Relaxed surfaces of Cu2BeSiSe2S2 (C2)

Miller indices refer to the conventional cell with roughly a = 11.9 Å, b = 5.2 Å, c = 5.2 Å, beta = 115.4°. A slab's termination, or an adsorbate's site, needn't be the most stable one. Unless it was free, the lattice is the bulk crystal's, which may come from another functional.

A (100) slab (2 Be, 4 Cu, 4 S, 4 Se and 2 Si atoms), relaxed in r2SCAN:
16
Lattice="5.144 0 0 0 5.1564 0 0 0 25.0389" pbc="T T F"
Cu 0.039 2.513 8.018
Se 3.693 4.076 8.385
S 1.477 1.114 8.566
Si 0.062 0.011 9.788
Be 2.508 2.584 9.775
S 1.273 3.842 11.024
Se 3.875 1.336 11.128
Cu 2.578 4.989 12.467
Cu 0.006 2.778 12.572
Se 1.303 1.276 13.91
S 3.845 3.926 14.014
Be 5.08 0.027 15.264
Si 2.634 2.6 15.251
S 4.049 1.498 16.473
Se 1.121 3.692 16.654
Cu 2.611 0.099 17.02

A (100) slab with CO added as an adsorbate (4 Be, 1 C, 8 Cu, 1 O, 8 S, 8 Se and 4 Si atoms), relaxed in r2SCAN with the first 18 atoms held:
34
Lattice="5.144 5.1564 0 -5.144 5.1564 0 0 0 25.0389" pbc="T T F"
Cu 0.039 2.513 6.768
Cu 0.039 7.669 6.768
Se -1.451 4.076 7.135
Se 3.693 4.076 7.135
S -3.667 6.27 7.316
S 1.477 6.27 7.316
Be 2.508 2.584 8.525
Si -5.082 5.167 8.538
Si 0.062 5.167 8.538
Be 2.508 7.74 8.525
S 1.273 3.842 9.774
S 1.273 8.998 9.774
Se -1.269 1.336 9.878
Se -1.269 6.492 9.878
Cu -2.566 4.989 11.217
Cu 2.578 4.989 11.217
Cu 0.006 2.778 11.322
Cu 0.006 7.935 11.322
Se 1.294 6.429 12.643
S 3.857 3.929 12.747
Se -3.842 6.445 12.69
S -1.302 3.912 12.775
Si -2.507 2.566 13.992
Be -0.056 5.19 14.005
Be 5.056 5.168 14.011
Si -2.499 7.794 13.998
S -1.205 1.364 15.211
S -1.101 6.663 15.221
Se 1.202 3.806 15.373
Se 1.136 8.826 15.403
Cu -2.527 5.246 15.747
Cu 2.287 5.602 16.407
C 1.717 6.234 17.999
O 1.338 6.612 19.001

A (100) slab (4 Be, 8 Cu, 8 S, 8 Se and 4 Si atoms), relaxed in r2SCAN with the first 18 atoms held:
32
Lattice="5.144 5.1564 0 -5.144 5.1564 0 0 0 25.0389" pbc="T T F"
Cu 0.039 2.513 6.768
Cu 0.039 7.669 6.768
Se -1.451 4.076 7.135
Se 3.693 4.076 7.135
S -3.667 6.27 7.316
S 1.477 6.27 7.316
Be 2.508 2.584 8.525
Si -5.082 5.167 8.538
Si 0.062 5.167 8.538
Be 2.508 7.74 8.525
S 1.273 3.842 9.774
S 1.273 8.998 9.774
Se -1.269 1.336 9.878
Se -1.269 6.492 9.878
Cu -2.566 4.989 11.217
Cu 2.578 4.989 11.217
Cu 0.006 2.778 11.322
Cu 0.006 7.935 11.322
Se -3.839 6.433 12.661
Se 1.304 6.433 12.661
S -1.299 3.927 12.765
S 3.845 3.927 12.764
Si -2.508 2.601 14.002
Be -0.062 5.183 14.013
Be 5.083 5.184 14.014
Si -2.507 7.757 14.001
S -1.095 1.496 15.223
S -1.094 6.652 15.223
Se 1.122 3.69 15.404
Se 1.121 8.847 15.405
Cu -2.534 5.256 15.771
Cu 2.607 5.258 15.77

A (100) slab (4 Be, 8 Cu, 8 S, 8 Se and 4 Si atoms), relaxed in HSE06+D4 with the first 18 atoms held:
32
Lattice="5.144 5.1564 0 -5.144 5.1564 0 0 0 25.0389" pbc="T T F"
Cu 0.039 2.513 6.768
Cu 0.039 7.669 6.768
Se -1.451 4.076 7.135
Se 3.693 4.076 7.135
S -3.667 6.27 7.316
S 1.477 6.27 7.316
Be 2.508 2.584 8.525
Si -5.082 5.167 8.538
Si 0.062 5.167 8.538
Be 2.508 7.74 8.525
S 1.273 3.842 9.774
S 1.273 8.998 9.774
Se -1.269 1.336 9.878
Se -1.269 6.492 9.878
Cu -2.566 4.989 11.217
Cu 2.578 4.989 11.217
Cu 0.006 2.778 11.322
Cu 0.006 7.935 11.322
Se -3.837 6.43 12.653
Se 1.307 6.43 12.653
S -1.299 3.931 12.77
S 3.845 3.931 12.77
Si -2.509 2.599 13.966
Be -0.058 5.186 13.985
Be 5.086 5.186 13.985
Si -2.509 7.756 13.966
S -1.094 1.499 15.166
S -1.094 6.656 15.166
Se 1.123 3.683 15.346
Se 1.123 8.84 15.346
Cu -2.531 5.252 15.769
Cu 2.613 5.252 15.769

A (100) slab with CO added as an adsorbate (4 Be, 1 C, 8 Cu, 1 O, 8 S, 8 Se and 4 Si atoms), relaxed in HSE06+D4 with the first 18 atoms held:
34
Lattice="5.144 5.1564 0 -5.144 5.1564 0 0 0 25.0389" pbc="T T F"
Cu 0.039 2.513 6.768
Cu 0.039 7.669 6.768
Se -1.451 4.076 7.135
Se 3.693 4.076 7.135
S -3.667 6.27 7.316
S 1.477 6.27 7.316
Be 2.508 2.584 8.525
Si -5.082 5.167 8.538
Si 0.062 5.167 8.538
Be 2.508 7.74 8.525
S 1.273 3.842 9.774
S 1.273 8.998 9.774
Se -1.269 1.336 9.878
Se -1.269 6.492 9.878
Cu -2.566 4.989 11.217
Cu 2.578 4.989 11.217
Cu 0.006 2.778 11.322
Cu 0.006 7.935 11.322
Se 1.3 6.431 12.638
Se -3.84 6.441 12.685
S -1.298 3.921 12.777
S 3.854 3.932 12.757
Si -2.495 2.567 13.956
Be -0.056 5.195 13.975
Be 5.061 5.173 13.986
Si -2.502 7.789 13.969
S -1.199 1.372 15.167
S -1.095 6.673 15.171
Se 1.178 3.779 15.317
Se 1.146 8.826 15.338
Cu -2.499 5.231 15.76
Cu 2.239 5.616 16.292
C 1.527 6.362 17.82
O 1.07 6.803 18.751
